Relaxed point defects in Hf2GeN (P63/mmc)

Each is one defect in a periodic cell, named by the atoms that it adds and removes. Nearby atoms may have rearranged, and its site needn't be the most stable one. Unless it was free, the lattice is the bulk crystal's, which may come from another functional.

One Hf vacancy (Ge18Hf35N18), relaxed in r2SCAN:
71
Lattice="-9.7197 0 0 4.8598 -8.4175 0 0 0 13.356" pbc="T T T"
N -3.23 -5.606 0.008
N 3.23 -5.606 0.008
N 0 -0.012 0.008
Hf -3.235 -7.485 1.257
Hf 0 -7.482 1.255
Hf 3.235 -7.485 1.257
Hf -4.86 -4.671 1.257
Hf -1.621 -4.677 1.263
Hf 1.621 -4.677 1.263
Hf -6.48 -1.87 1.255
Hf -3.24 -1.87 1.255
Hf 0 -1.869 1.263
Ge 0 -3.741 3.308
Ge -4.86 -0.935 3.35
Ge -1.629 -6.571 3.351
Ge 1.629 -6.571 3.351
Ge -4.86 -6.547 3.35
Ge -6.454 -3.737 3.351
Ge -3.265 -3.737 3.351
Ge -8.083 -0.915 3.351
Ge -1.637 -0.915 3.351
Hf 0 -7.493 5.443
Hf -1.58 -4.653 5.391
Hf 1.58 -4.653 5.391
Hf -6.471 -1.865 5.443
Hf -3.249 -1.865 5.443
Hf 0 -1.917 5.391
Hf -3.286 -7.455 5.489
Hf 3.286 -7.455 5.489
Hf -4.86 -4.73 5.489
N -3.175 -5.574 6.644
N 3.175 -5.574 6.644
N 0 -0.075 6.644
N -1.645 -8.403 6.715
N 1.645 -8.403 6.715
N 0 -5.617 6.683
N -8.095 -2.803 6.683
N -4.86 -2.834 6.715
N -1.625 -2.803 6.683
Hf -1.657 -6.527 7.922
Hf 1.657 -6.527 7.922
Hf -6.479 -3.783 7.922
Hf -3.241 -3.783 7.922
Hf 0 -3.741 7.926
Hf -8.135 -0.913 7.922
Hf -1.585 -0.913 7.922
Hf -4.86 -0.935 7.953
Ge 0 -7.45 10.008
Ge -3.395 -7.392 9.968
Ge 3.395 -7.392 9.968
Ge -4.86 -4.856 9.968
Ge -1.626 -4.68 10.004
Ge 1.626 -4.68 10.004
Ge -6.508 -1.887 10.008
Ge -3.212 -1.887 10.008
Ge 0 -1.864 10.004
Hf -1.629 -6.554 12.092
Hf 1.629 -6.554 12.092
Hf -4.86 -6.547 12.149
Hf -6.469 -3.746 12.092
Hf -3.25 -3.746 12.092
Hf 0 -3.741 12.09
Hf -8.099 -0.924 12.092
Hf -4.86 -0.935 12.078
Hf -1.621 -0.924 12.092
N 0 -5.614 13.343
N -8.098 -2.805 13.343
N -4.86 -2.798 13.35
N -1.622 -2.805 13.343
N -6.473 -0.004 13.35
N -3.247 -0.004 13.35
